Relaxed surfaces of Pd3Hg7 (P21/m)

Miller indices refer to the conventional cell with roughly a = 8.9 Å, b = 6.5 Å, c = 16.5 Å, beta = 109.2°. A slab's termination, or an adsorbate's site, needn't be the most stable one. Unless it was free, the lattice is the bulk crystal's, which may come from another functional.

A (001) slab with H added as an adsorbate (HHg28Pd12), relaxed in r2SCAN with the first 23 atoms held:
41
Lattice="6.5044 0 0 0 8.9875 0 0 0 27.8906" pbc="T T F"
Hg 3.459 4.56 5.921
Hg 6.298 4.56 5.921
Hg 0.034 8.82 5.911
Hg 3.219 8.82 5.911
Pd 1.626 6.594 6.132
Hg 3.27 2.308 8.022
Hg 6.486 2.308 8.022
Pd 1.626 4.531 8.125
Pd 4.878 0.104 8.171
Hg 0.046 6.859 8.334
Hg 3.207 6.859 8.334
Hg 3.262 0.363 10.433
Hg 6.494 0.363 10.433
Pd 1.626 2.586 10.38
Hg 3.274 4.775 10.429
Hg 6.483 4.775 10.429
Pd 4.878 7.077 10.481
Pd 1.626 0.593 12.673
Hg 0 2.83 12.695
Hg 3.252 2.83 12.695
Pd 4.878 5.068 12.718
Hg 0 7.324 12.695
Hg 3.252 7.324 12.695
Hg 0.018 0.896 14.948
Hg 3.231 0.898 14.949
Pd 1.625 7.587 14.92
Pd 4.878 3.106 14.994
Hg 0.008 5.315 14.971
Hg 3.239 5.312 14.967
Hg 3.336 7.81 17.052
Hg 6.431 7.816 17.061
Pd 4.878 1.157 17.211
Pd 1.626 5.593 17.227
Hg 0.01 3.375 17.396
Hg 3.235 3.371 17.39
Hg 0.22 1.122 19.421
Hg 3.03 1.124 19.421
Hg 3.31 5.868 19.417
Hg 6.444 5.867 19.417
Pd 4.876 8.12 19.39
H 4.871 8.265 20.976

A (001) slab with H added as an adsorbate (HHg28Pd12), relaxed in r2SCAN with the first 23 atoms held:
41
Lattice="6.5044 0 0 0 8.9875 0 0 0 27.8906" pbc="T T F"
Hg 3.459 4.56 5.921
Hg 6.298 4.56 5.921
Hg 0.034 8.82 5.911
Hg 3.219 8.82 5.911
Pd 1.626 6.594 6.132
Hg 3.27 2.308 8.022
Hg 6.486 2.308 8.022
Pd 1.626 4.531 8.125
Pd 4.878 0.104 8.171
Hg 0.046 6.859 8.334
Hg 3.207 6.859 8.334
Hg 3.262 0.363 10.433
Hg 6.494 0.363 10.433
Pd 1.626 2.586 10.38
Hg 3.274 4.775 10.429
Hg 6.483 4.775 10.429
Pd 4.878 7.077 10.481
Pd 1.626 0.593 12.673
Hg 0 2.83 12.695
Hg 3.252 2.83 12.695
Pd 4.878 5.068 12.718
Hg 0 7.324 12.695
Hg 3.252 7.324 12.695
Hg 6.504 0.888 14.941
Pd 1.604 7.573 14.904
Hg 3.25 0.862 14.957
Pd 4.856 3.09 14.981
Hg 3.247 5.327 14.971
Hg 6.499 5.281 14.988
Hg 3.283 7.795 17.065
Hg 0 7.86 17.105
Pd 1.593 5.565 17.219
Pd 4.892 1.127 17.293
Hg 3.126 3.282 17.275
Hg 0.052 3.343 17.421
H 6.029 1.733 18.376
Pd 4.858 8.02 19.258
Hg 3.014 1.117 19.427
Hg 6.3 5.7 19.354
Hg 3.172 5.859 19.493
Hg 0.578 8.936 20.487
